Fr8HfZrTe8 (Amm2)

This crystal was built from Fr4HfTe4 (I-42m; itself a constructed crystal) by replacing 50% of the Hf by Zr in an ordered pattern.

The geometry is from HSE06 (VASP, 450 eV cutoff) under symmetry constraints. Values from r2SCAN (VASP) and the machine-learned potential PET-MAD-S 1.6 follow a separate relaxation.

Computing times, on virtual CPUs of a shared Intel Xeon server
Method | k-points | One run
HSE06 (VASP) | 2×2×2 | 22 min on 16 CPUs
r2SCAN (VASP) | 3×3×2 | 5.6 min on 12 CPUs
PBE0 (VASP) | 2×2×1 | 5.3 min on 12 CPUs
PET-MAD-S 1.6 | n/a | under 1 s on 1 CPU
One run is the wall time to compute the 18-atom cell from scratch, at fixed geometry with those k-points, plus any analysis of its bands, orbitals and charges, which differs between methods. Semilocal runs correct the energies, forces and stresses of HSE06 (VASP) for a coarse k-mesh, and a single run's time leaves them out.

Spin-orbit coupling is left out of the properties listed below, though the crystal holds Te. The HSE06 k-mesh is coarse, which can put its gap about 0.05 eV off.

The crystal is orthorhombic (Amm2). Its primitive cell in POSCAR format:
Fr8HfZrTe8
1.0
-3.9534 3.9534 -7.8006
3.9534 -3.9534 -7.8006
-7.9092 -7.9092 0
Te Zr Hf Fr
8 1 1 8
Direct
0.698 0.0941 0
0.2009 0.5944 0.5
0.6031 0.6031 0.6967
0.1032 0.1032 0.1981
0.0941 0.698 0
0.5944 0.2009 0.5
0.1032 0.1032 0.8019
0.6031 0.6031 0.3033
0.9996 0.9996 0
0.5003 0.5003 0.5
0.4436 0.8393 0
0.9442 0.3406 0.5
0.8581 0.8581 0.6977
0.3581 0.3581 0.1984
0.8393 0.4436 0
0.3406 0.9442 0.5
0.3581 0.3581 0.8016
0.8581 0.8581 0.3023

Property | HSE06 | r2SCAN | PET-MAD-S 1.6
Band gap (eV) | 2.92 | 2.47 | n/a
Formation energy (eV/atom) | −1.146 | −1.234 | −1.179
Volume per atom (Å³) | 54.20 | 54.10 | 53.10
Bulk modulus (GPa) | n/a | n/a | 10
Harmonic-mean electron mass (m_e) | n/a | 1.216 | n/a

In HSE06 the gap is nearly direct in this ordered cell; the valence edge is mainly Te p; the conduction edge is mainly Te s and Fr s.

At 0 K, PET-MAD-S 1.6 finds no imaginary vibration at the zone centre.